Relaxed structures from a DFT study of Ti on Al's site at the 1/2⟨110⟩ edge dislocation in Al (Fm-3m)

They can include metastable forms and reference structures, such as a clean host or a free molecule. Learned potentials proposed many of the starting structures, and made any amorphous part.

The defect in the dipole's cell (Al743Ti), relaxed in PBEsol with the first 502 atoms held:
744
Lattice="44.2214 0 0 0.0733 27.8419 2.4589 0 0 9.8355" pbc="T T T"
Al 5.705 1.381 0.748
Al 17.616 1.38 0.744
Al 8.663 1.494 0.717
Al 11.652 1.538 0.703
Al 14.649 1.497 0.713
Al 29.39 0.795 0.841
Al 26.454 0.918 0.82
Al 23.516 1.069 0.798
Al 2.763 1.239 0.775
Al 20.571 1.227 0.774
Al 29.549 7.71 0.784
Al 32.38 7.662 0.786
Al 35.214 7.672 0.785
Al 38.047 7.735 0.78
Al 26.724 7.805 0.781
Al 40.875 7.838 0.775
Al 23.913 7.932 0.781
Al 43.688 7.966 0.775
Al 2.254 8.104 0.787
Al 21.132 8.079 0.795
Al 18.395 8.247 0.841
Al 4.997 8.258 0.827
Al 7.69 8.405 0.917
Al 15.707 8.394 0.939
Al 10.361 8.413 1.019
Al 13.035 8.398 1.031
Al 7.086 3.719 1.524
Al 16.238 3.718 1.517
Al 10.112 3.793 1.476
Al 13.195 3.79 1.47
Al 33.798 3.027 1.644
Al 27.994 3.139 1.628
Al 30.898 3.052 1.641
Al 36.697 3.073 1.636
Al 39.597 3.172 1.621
Al 25.085 3.265 1.61
Al 42.499 3.298 1.605
Al 1.188 3.435 1.587
Al 22.164 3.411 1.589
Al 4.118 3.578 1.564
Al 19.221 3.568 1.561
Al 30.992 10.008 1.591
Al 28.193 10.083 1.593
Al 25.406 10.202 1.598
Al 0.751 10.38 1.605
Al 22.637 10.352 1.61
Al 3.505 10.539 1.625
Al 19.889 10.521 1.634
Al 25.61 17.272 1.602
Al 22.864 17.443 1.628
Al 20.097 17.596 1.641
Al 6.101 17.719 1.649
Al 17.312 17.719 1.646
Al 8.904 17.8 1.65
Al 11.71 17.828 1.65
Al 14.514 17.8 1.649
Al 6.241 10.697 1.658
Al 17.155 10.689 1.668
Al 8.977 10.79 1.696
Al 11.7 10.8 1.716
Al 14.421 10.78 1.704
Al 11.655 6.036 2.095
Al 8.524 6.027 2.199
Al 14.783 6.018 2.173
Al 5.454 5.922 2.335
Al 17.883 5.912 2.322
Al 32.364 5.342 2.441
Al 29.497 5.393 2.436
Al 35.23 5.352 2.439
Al 38.097 5.42 2.431
Al 26.625 5.492 2.425
Al 40.967 5.527 2.42
Al 23.745 5.62 2.411
Al 43.842 5.652 2.407
Al 2.512 5.784 2.388
Al 20.845 5.761 2.386
Al 26.855 12.482 2.41
Al 24.095 12.63 2.425
Al 21.346 12.799 2.448
Al 24.37 19.717 2.442
Al 22.008 26.727 2.445
Al 4.394 26.88 2.424
Al 19.069 26.879 2.423
Al 7.321 27.003 2.404
Al 16.133 27.007 2.401
Al 4.802 12.976 2.467
Al 18.598 12.964 2.473
Al 7.563 13.094 2.491
Al 10.326 13.146 2.512
Al 13.083 13.143 2.515
Al 15.841 13.085 2.497
Al 21.592 19.866 2.459
Al 18.784 19.995 2.46
Al 7.463 20.091 2.46
Al 10.297 20.148 2.455
Al 13.13 20.15 2.454
Al 15.961 20.096 2.456
Al 27.911 26.417 2.5
Al 24.955 26.569 2.469
Al 22.045 1.147 3.245
Al 1.297 1.166 3.244
Al 4.233 1.311 3.221
Al 19.095 1.305 3.219
Al 7.181 1.444 3.191
Al 16.135 1.446 3.186
Al 10.153 1.526 3.166
Al 13.155 1.528 3.164
Al 30.964 7.679 3.245
Al 33.797 7.66 3.245
Al 36.631 7.697 3.241
Al 28.135 7.753 3.241
Al 39.463 7.782 3.236
Al 25.316 7.866 3.239
Al 42.284 7.9 3.233
Al 0.865 8.034 3.237
Al 22.517 8.003 3.244
Al 25.527 14.91 3.235
Al 30.859 0.752 3.307
Al 27.922 0.852 3.29
Al 24.986 0.992 3.268
Al 3.632 8.179 3.261
Al 19.757 8.16 3.271
Al 6.349 8.34 3.325
Al 17.047 8.333 3.343
Al 22.78 15.08 3.26
Al 20.027 15.244 3.281
Al 6.145 15.385 3.292
Al 17.263 15.379 3.293
Al 8.927 15.467 3.3
Al 11.709 15.494 3.305
Al 14.488 15.464 3.302
Al 26.151 21.96 3.344
Al 23.22 22.108 3.301
Al 20.329 22.245 3.282
Al 5.983 22.359 3.272
Al 8.851 22.444 3.263
Al 14.583 22.448 3.261
Al 17.453 22.364 3.269
Al 11.717 22.477 3.258
Al 9.027 8.428 3.433
Al 11.697 8.394 3.499
Al 14.37 8.41 3.452
Al 11.652 3.796 3.923
Al 2.65 3.506 4.036
Al 20.697 3.488 4.035
Al 17.735 3.647 4
Al 5.596 3.651 4.005
Al 8.59 3.769 3.958
Al 14.726 3.768 3.95
Al 32.348 3.03 4.102
Al 35.247 3.042 4.1
Al 29.447 3.089 4.094
Al 38.147 3.118 4.088
Al 26.541 3.199 4.078
Al 41.047 3.233 4.072
Al 23.627 3.337 4.059
Al 43.952 3.366 4.055
Al 29.592 10.04 4.051
Al 26.798 10.138 4.054
Al 24.019 10.274 4.062
Al 21.261 10.434 4.079
Al 2.13 10.458 4.072
Al 4.874 10.62 4.099
Al 18.521 10.609 4.109
Al 15.787 10.747 4.146
Al 7.609 10.757 4.136
Al 24.239 17.359 4.075
Al 21.483 17.522 4.095
Al 18.706 17.662 4.103
Al 7.502 17.765 4.108
Al 10.307 17.821 4.109
Al 13.113 17.821 4.108
Al 15.914 17.766 4.107
Al 24.828 24.307 4.126
Al 21.895 24.46 4.102
Al 4.472 24.598 4.084
Al 18.979 24.6 4.082
Al 7.372 24.71 4.068
Al 16.072 24.715 4.065
Al 10.271 24.779 4.057
Al 13.17 24.782 4.056
Al 10.341 10.801 4.169
Al 13.059 10.794 4.173
Al 10.096 6.039 4.586
Al 13.213 6.032 4.57
Al 6.968 5.985 4.738
Al 16.353 5.978 4.715
Al 19.376 5.836 4.822
Al 3.973 5.853 4.828
Al 11.724 27.094 4.846
Al 33.797 5.339 4.899
Al 28.062 5.438 4.89
Al 30.931 5.361 4.898
Al 36.663 5.38 4.894
Al 39.532 5.47 4.885
Al 25.187 5.554 4.878
Al 42.403 5.588 4.873
Al 1.063 5.718 4.858
Al 22.299 5.689 4.859
Al 28.239 12.423 4.863
Al 25.473 12.552 4.875
Al 22.72 12.714 4.894
Al 3.424 12.899 4.914
Al 19.973 12.884 4.919
Al 6.181 13.042 4.938
Al 17.221 13.032 4.944
Al 25.742 19.634 4.881
Al 22.986 19.793 4.912
Al 20.191 19.933 4.919
Al 6.047 20.046 4.921
Al 17.374 20.05 4.917
Al 8.88 20.126 4.916
Al 14.546 20.129 4.914
Al 11.713 20.156 4.913
Al 26.432 26.49 4.943
Al 23.481 26.648 4.915
Al 2.931 26.811 4.892
Al 20.538 26.804 4.893
Al 5.857 26.946 4.872
Al 17.601 26.947 4.871
Al 8.787 27.05 4.854
Al 14.664 27.054 4.852
Al 8.945 13.128 4.961
Al 14.462 13.121 4.967
Al 11.705 13.151 4.976
Al 8.663 1.494 5.635
Al 11.652 1.538 5.621
Al 14.649 1.497 5.631
Al 26.454 0.919 5.738
Al 23.516 1.069 5.716
Al 2.763 1.239 5.692
Al 20.571 1.227 5.692
Al 5.705 1.381 5.666
Al 17.616 1.38 5.662
Al 29.549 7.71 5.702
Al 32.38 7.662 5.704
Al 35.214 7.672 5.702
Al 38.047 7.735 5.698
Al 26.724 7.805 5.698
Al 40.875 7.838 5.693
Al 23.913 7.932 5.698
Al 43.688 7.966 5.693
Al 2.254 8.104 5.704
Al 21.132 8.079 5.712
Al 4.997 8.258 5.745
Al 26.903 14.833 5.681
Al 24.154 14.994 5.707
Al 21.405 15.164 5.73
Al 4.758 15.325 5.746
Al 18.647 15.317 5.747
Al 21.772 22.178 5.749
Al 18.89 22.308 5.734
Al 7.418 22.407 5.726
Al 16.018 22.412 5.723
Al 10.284 22.468 5.719
Al 13.15 22.47 5.718
Al 29.39 0.795 5.759
Al 18.395 8.247 5.759
Al 7.69 8.405 5.835
Al 7.536 15.433 5.756
Al 15.876 15.428 5.757
Al 10.318 15.488 5.762
Al 13.099 15.486 5.763
Al 24.678 22.036 5.776
Al 10.361 8.413 5.937
Al 13.035 8.397 5.948
Al 15.707 8.394 5.856
Al 7.086 3.719 6.442
Al 16.238 3.718 6.435
Al 10.112 3.792 6.393
Al 13.195 3.789 6.388
Al 27.994 3.139 6.546
Al 39.597 3.172 6.539
Al 25.085 3.265 6.528
Al 42.499 3.298 6.522
Al 1.188 3.435 6.505
Al 22.164 3.411 6.507
Al 4.118 3.578 6.481
Al 19.221 3.568 6.479
Al 30.992 10.008 6.509
Al 28.193 10.083 6.511
Al 25.406 10.202 6.516
Al 0.751 10.38 6.522
Al 22.637 10.352 6.528
Al 3.505 10.539 6.543
Al 25.61 17.272 6.52
Al 22.864 17.443 6.545
Al 20.435 24.532 6.55
Al 5.922 24.658 6.534
Al 17.525 24.662 6.532
Al 8.822 24.752 6.52
Al 11.72 24.79 6.514
Al 14.621 24.756 6.518
Al 33.798 3.027 6.561
Al 30.898 3.052 6.558
Al 36.697 3.073 6.554
Al 19.889 10.521 6.552
Al 6.241 10.697 6.576
Al 17.155 10.689 6.586
Al 8.977 10.79 6.614
Al 11.7 10.8 6.634
Al 14.421 10.78 6.622
Al 20.097 17.596 6.559
Al 6.101 17.719 6.567
Al 17.312 17.719 6.564
Al 8.904 17.8 6.567
Al 11.71 17.828 6.567
Al 14.514 17.8 6.566
Al 26.307 24.227 6.601
Al 23.359 24.385 6.572
Al 11.655 6.036 7.013
Al 8.525 6.027 7.116
Al 14.782 6.018 7.09
Al 17.883 5.912 7.24
Al 38.097 5.42 7.349
Al 26.625 5.492 7.343
Al 40.967 5.527 7.338
Al 23.745 5.62 7.328
Al 43.842 5.652 7.325
Al 2.512 5.784 7.306
Al 20.845 5.761 7.304
Al 5.454 5.922 7.253
Al 26.855 12.481 7.327
Al 24.095 12.63 7.343
Al 4.394 26.88 7.342
Al 19.069 26.879 7.341
Al 7.321 27.003 7.321
Al 16.133 27.007 7.319
Al 10.255 27.081 7.307
Al 13.195 27.084 7.307
Al 32.364 5.342 7.358
Al 29.497 5.393 7.354
Al 35.23 5.352 7.356
Al 21.346 12.799 7.365
Al 4.802 12.976 7.385
Al 18.598 12.964 7.391
Al 7.563 13.094 7.408
Al 10.326 13.146 7.43
Al 13.083 13.143 7.433
Al 15.841 13.085 7.415
Al 24.37 19.717 7.36
Al 21.592 19.866 7.376
Al 18.784 19.995 7.377
Al 7.463 20.091 7.377
Al 10.297 20.148 7.373
Al 13.13 20.15 7.372
Al 15.961 20.096 7.374
Al 27.911 26.417 7.418
Al 24.955 26.569 7.387
Al 22.008 26.727 7.363
Al 4.233 1.311 8.139
Al 19.095 1.305 8.136
Al 7.181 1.444 8.108
Al 16.135 1.446 8.104
Al 10.153 1.526 8.083
Al 13.154 1.528 8.081
Al 30.859 0.752 8.224
Al 27.922 0.852 8.207
Al 24.986 0.992 8.185
Al 22.045 1.147 8.163
Al 1.297 1.166 8.161
Al 30.964 7.68 8.162
Al 33.797 7.66 8.162
Al 36.631 7.697 8.159
Al 28.135 7.753 8.158
Al 39.463 7.782 8.153
Al 25.316 7.866 8.156
Al 42.284 7.9 8.15
Al 0.865 8.034 8.155
Al 22.518 8.003 8.161
Al 3.632 8.179 8.178
Al 19.757 8.159 8.188
Al 6.349 8.34 8.242
Al 25.527 14.91 8.153
Al 22.78 15.08 8.178
Al 20.027 15.244 8.198
Al 6.145 15.385 8.21
Al 17.263 15.379 8.211
Al 8.927 15.467 8.218
Al 11.709 15.494 8.223
Al 14.488 15.464 8.22
Al 23.22 22.108 8.219
Al 20.329 22.245 8.2
Al 5.983 22.359 8.19
Al 8.851 22.444 8.18
Al 14.583 22.448 8.178
Al 17.453 22.364 8.187
Al 11.717 22.477 8.176
Al 17.047 8.334 8.26
Al 26.151 21.96 8.262
Al 9.026 8.428 8.35
Al 11.697 8.394 8.416
Al 14.37 8.41 8.369
Al 11.652 3.796 8.841
Al 17.735 3.647 8.917
Al 5.597 3.651 8.922
Al 8.59 3.769 8.875
Al 14.726 3.768 8.867
Al 32.348 3.03 9.02
Al 35.247 3.042 9.017
Al 29.447 3.089 9.011
Al 38.147 3.118 9.005
Al 26.541 3.199 8.996
Al 41.047 3.233 8.989
Al 23.627 3.337 8.976
Al 43.952 3.366 8.972
Al 2.649 3.506 8.953
Al 20.697 3.488 8.953
Al 29.592 10.04 8.968
Al 26.798 10.138 8.971
Al 24.019 10.274 8.979
Al 21.261 10.434 8.996
Al 2.13 10.458 8.99
Al 4.874 10.62 9.017
Al 18.522 10.609 9.026
Al 24.239 17.359 8.993
Al 21.483 17.522 9.012
Al 18.706 17.662 9.021
Al 7.502 17.765 9.025
Al 10.307 17.821 9.026
Al 13.113 17.821 9.025
Al 15.914 17.766 9.024
Al 24.828 24.307 9.044
Al 21.895 24.46 9.019
Al 4.472 24.598 9.001
Al 18.979 24.6 8.999
Al 7.372 24.71 8.985
Al 16.072 24.715 8.983
Al 10.271 24.779 8.975
Al 13.17 24.782 8.974
Al 15.787 10.747 9.063
Al 7.609 10.757 9.053
Al 10.341 10.801 9.086
Al 13.059 10.794 9.09
Al 10.095 6.039 9.503
Al 13.213 6.032 9.488
Al 16.352 5.978 9.631
Al 19.376 5.836 9.739
Al 3.973 5.853 9.745
Al 6.968 5.985 9.654
Al 33.797 5.339 9.816
Al 28.062 5.438 9.807
Al 30.931 5.361 9.815
Al 36.663 5.38 9.811
Al 39.532 5.47 9.802
Al 25.187 5.554 9.795
Al 42.403 5.588 9.79
Al 1.063 5.718 9.775
Al 22.299 5.689 9.777
Al 28.239 12.423 9.78
Al 25.473 12.552 9.792
Al 22.72 12.714 9.812
Al 3.424 12.899 9.832
Al 19.973 12.884 9.837
Al 25.742 19.634 9.798
Al 22.986 19.793 9.829
Al 20.191 19.933 9.836
Al 6.047 20.046 9.838
Al 17.374 20.05 9.834
Al 8.88 20.126 9.833
Al 14.546 20.129 9.831
Al 11.713 20.156 9.83
Al 23.481 26.648 9.833
Al 2.931 26.811 9.81
Al 20.538 26.804 9.81
Al 5.857 26.946 9.79
Al 17.601 26.948 9.788
Al 8.787 27.05 9.771
Al 11.724 27.094 9.764
Al 14.664 27.054 9.77
Al 6.181 13.042 9.855
Al 17.221 13.032 9.861
Al 8.945 13.128 9.878
Al 14.462 13.122 9.884
Al 11.705 13.151 9.893
Al 26.432 26.49 9.86
Al 26.903 14.833 10.599
Al 24.154 14.994 10.624
Al 21.405 15.164 10.648
Al 7.418 22.407 10.643
Al 16.018 22.412 10.64
Al 10.284 22.468 10.636
Al 13.15 22.47 10.635
Al 4.758 15.325 10.664
Al 18.647 15.317 10.664
Al 7.536 15.433 10.673
Al 15.876 15.428 10.674
Al 10.318 15.488 10.68
Al 13.099 15.486 10.681
Al 24.677 22.036 10.693
Al 21.772 22.178 10.667
Al 18.89 22.308 10.651
Al 17.525 24.662 11.449
Al 8.822 24.751 11.437
Al 11.72 24.79 11.431
Al 14.621 24.756 11.435
Al 26.307 24.227 11.519
Al 23.359 24.385 11.489
Al 20.435 24.532 11.468
Al 5.922 24.658 11.452
Al 10.255 27.081 12.225
Al 13.195 27.084 12.224
Al 35.272 0.739 0.848
Al 38.202 0.822 0.831
Al 41.131 0.956 0.811
Al 44.058 1.096 0.795
Al 32.332 0.72 0.851
Al 31.074 17.03 1.542
Al 33.787 16.989 1.535
Al 33.8 9.99 1.591
Al 36.606 10.025 1.593
Al 39.403 10.114 1.594
Al 42.195 10.239 1.595
Al 28.339 17.108 1.569
Al 36.526 17.083 1.551
Al 39.241 17.203 1.585
Al 41.985 17.299 1.626
Al 0.523 17.458 1.641
Al 3.306 17.598 1.646
Al 32.447 19.42 2.215
Al 35.094 19.343 2.253
Al 29.775 19.411 2.287
Ti 37.754 19.499 2.344
Al 32.406 12.321 2.395
Al 35.191 12.336 2.398
Al 29.626 12.374 2.399
Al 37.968 12.425 2.402
Al 40.739 12.52 2.413
Al 43.509 12.658 2.427
Al 2.046 12.82 2.444
Al 27.097 19.546 2.391
Al 40.471 19.581 2.43
Al 1.47 26.739 2.442
Al 43.236 19.73 2.456
Al 1.816 19.866 2.466
Al 4.634 19.991 2.463
Al 30.882 26.307 2.533
Al 33.896 26.265 2.534
Al 36.869 26.324 2.517
Al 39.833 26.453 2.487
Al 42.766 26.597 2.461
Al 33.787 14.65 3.191
Al 31.033 14.678 3.193
Al 36.555 14.73 3.203
Al 28.278 14.767 3.211
Al 39.316 14.832 3.225
Al 33.8 0.72 3.309
Al 36.737 0.779 3.298
Al 39.666 0.891 3.28
Al 42.594 1.024 3.262
Al 42.081 14.934 3.251
Al 0.611 15.096 3.269
Al 3.372 15.255 3.282
Al 41.579 21.985 3.314
Al 0.239 22.11 3.292
Al 3.116 22.242 3.281
Al 38.605 21.868 3.413
Al 35.665 21.716 3.457
Al 29.205 21.823 3.469
Al 32.333 21.777 3.617
Al 32.395 9.989 4.049
Al 38.006 10.063 4.05
Al 32.417 16.995 3.997
Al 35.133 16.996 4.001
Al 29.702 17.054 4.012
Al 37.879 17.142 3.989
Al 26.972 17.184 4.045
Al 35.201 9.998 4.05
Al 40.803 10.169 4.053
Al 43.586 10.306 4.057
Al 40.637 17.21 4.071
Al 43.376 17.371 4.096
Al 1.914 17.53 4.102
Al 4.703 17.664 4.107
Al 39.949 24.185 4.142
Al 42.878 24.33 4.116
Al 1.571 24.464 4.099
Al 30.812 24.039 4.221
Al 33.938 23.978 4.213
Al 27.798 24.148 4.163
Al 36.963 24.056 4.209
Al 31.107 19.403 4.695
Al 33.77 19.383 4.679
Al 36.438 19.384 4.755
Al 28.437 19.461 4.806
Al 39.123 19.527 4.815
Al 31.014 12.34 4.858
Al 33.795 12.316 4.856
Al 36.58 12.357 4.854
Al 39.357 12.449 4.862
Al 42.128 12.582 4.88
Al 0.669 12.737 4.896
Al 41.856 19.646 4.902
Al 0.411 19.8 4.918
Al 3.222 19.931 4.925
Al 41.3 26.529 4.932
Al 44.232 26.67 4.909
Al 32.398 26.263 4.988
Al 35.378 26.293 4.987
Al 29.399 26.353 4.979
Al 38.354 26.389 4.957
Al 38.204 0.829 5.748
Al 41.132 0.956 5.729
Al 44.059 1.096 5.711
Al 29.654 14.715 5.662
Al 32.409 14.657 5.651
Al 35.168 14.66 5.655
Al 37.937 14.732 5.661
Al 40.701 14.858 5.696
Al 43.458 15.015 5.723
Al 1.993 15.177 5.735
Al 1.674 22.177 5.744
Al 4.549 22.302 5.737
Al 32.33 0.723 5.771
Al 35.269 0.74 5.766
Al 27.653 21.886 5.85
Al 40.088 21.918 5.814
Al 43.009 22.045 5.762
Al 30.767 21.787 6.018
Al 33.95 21.763 6.016
Al 37.019 21.816 5.973
Al 36.513 17.024 6.435
Al 33.799 9.986 6.509
Al 36.605 10.027 6.51
Al 39.405 10.114 6.511
Al 42.196 10.234 6.513
Al 31.07 17.026 6.461
Al 33.783 17 6.457
Al 28.34 17.109 6.489
Al 39.249 17.147 6.466
Al 41.995 17.296 6.544
Al 3.024 24.533 6.549
Al 0.526 17.456 6.558
Al 3.306 17.598 6.563
Al 38.458 24.128 6.636
Al 41.419 24.263 6.581
Al 0.117 24.398 6.562
Al 32.372 24.005 6.684
Al 35.437 24.034 6.691
Al 29.298 24.079 6.654
Al 32.454 19.424 7.127
Al 29.781 19.409 7.211
Al 35.122 19.382 7.163
Al 32.405 12.321 7.316
Al 35.189 12.329 7.317
Al 29.625 12.375 7.319
Al 37.969 12.401 7.319
Al 40.743 12.509 7.333
Al 43.51 12.657 7.346
Al 37.792 19.431 7.27
Al 27.097 19.546 7.308
Al 40.49 19.581 7.342
Al 2.047 12.819 7.364
Al 43.239 19.732 7.375
Al 1.815 19.865 7.383
Al 4.632 19.991 7.382
Al 30.895 26.3 7.444
Al 36.871 26.341 7.432
Al 39.829 26.458 7.404
Al 42.771 26.6 7.378
Al 1.474 26.74 7.359
Al 33.884 26.274 7.456
Al 31.035 14.683 8.112
Al 33.793 14.658 8.109
Al 36.555 14.688 8.114
Al 28.278 14.767 8.13
Al 39.318 14.787 8.134
Al 33.802 0.72 8.229
Al 36.738 0.772 8.218
Al 39.665 0.888 8.198
Al 42.596 1.025 8.181
Al 42.073 14.939 8.169
Al 0.608 15.101 8.187
Al 3.372 15.255 8.199
Al 41.567 21.983 8.237
Al 0.242 22.115 8.208
Al 3.115 22.242 8.2
Al 38.627 21.863 8.295
Al 29.197 21.822 8.388
Al 32.361 21.778 8.509
Al 35.459 21.77 8.479
Al 32.439 17.018 8.911
Al 35.16 17.014 8.914
Al 29.712 17.057 8.933
Al 37.881 17.059 8.899
Al 32.396 9.99 8.967
Al 35.203 10.001 8.969
Al 38.006 10.062 8.969
Al 40.802 10.173 8.972
Al 43.586 10.307 8.975
Al 26.974 17.183 8.961
Al 40.605 17.22 8.977
Al 43.356 17.384 9.012
Al 1.908 17.531 9.022
Al 4.7 17.663 9.024
Al 42.885 24.33 9.031
Al 1.576 24.469 9.014
Al 30.829 24.031 9.131
Al 27.797 24.148 9.082
Al 36.969 24.059 9.101
Al 39.954 24.197 9.063
Al 33.904 24.013 9.16
Al 31.116 19.407 9.622
Al 33.781 19.416 9.584
Al 36.454 19.378 9.699
Al 28.439 19.459 9.719
Al 31.016 12.341 9.774
Al 33.799 12.323 9.774
Al 36.581 12.362 9.778
Al 39.354 12.458 9.788
Al 42.125 12.588 9.799
Al 0.667 12.739 9.812
Al 39.124 19.493 9.78
Al 41.856 19.67 9.82
Al 0.411 19.8 9.843
Al 3.221 19.93 9.841
Al 41.303 26.531 9.847
Al 44.233 26.67 9.826
Al 32.386 26.275 9.919
Al 35.392 26.288 9.905
Al 29.399 26.351 9.89
Al 38.352 26.389 9.874
Al 29.658 14.719 10.577
Al 32.417 14.663 10.562
Al 35.177 14.672 10.574
Al 37.936 14.774 10.592
Al 40.692 14.873 10.618
Al 43.448 15.02 10.634
Al 1.988 15.18 10.651
Al 40.064 21.9 10.739
Al 43.018 22.052 10.677
Al 1.676 22.178 10.664
Al 4.551 22.302 10.652
Al 37.111 21.806 10.79
Al 27.655 21.884 10.772
Al 30.779 21.792 10.924
Al 33.878 21.775 10.998
Al 38.472 24.135 11.536
Al 41.423 24.258 11.5
Al 0.12 24.4 11.482
Al 3.023 24.532 11.468
Al 32.354 24.02 11.625
Al 35.466 23.997 11.582
Al 29.299 24.081 11.565
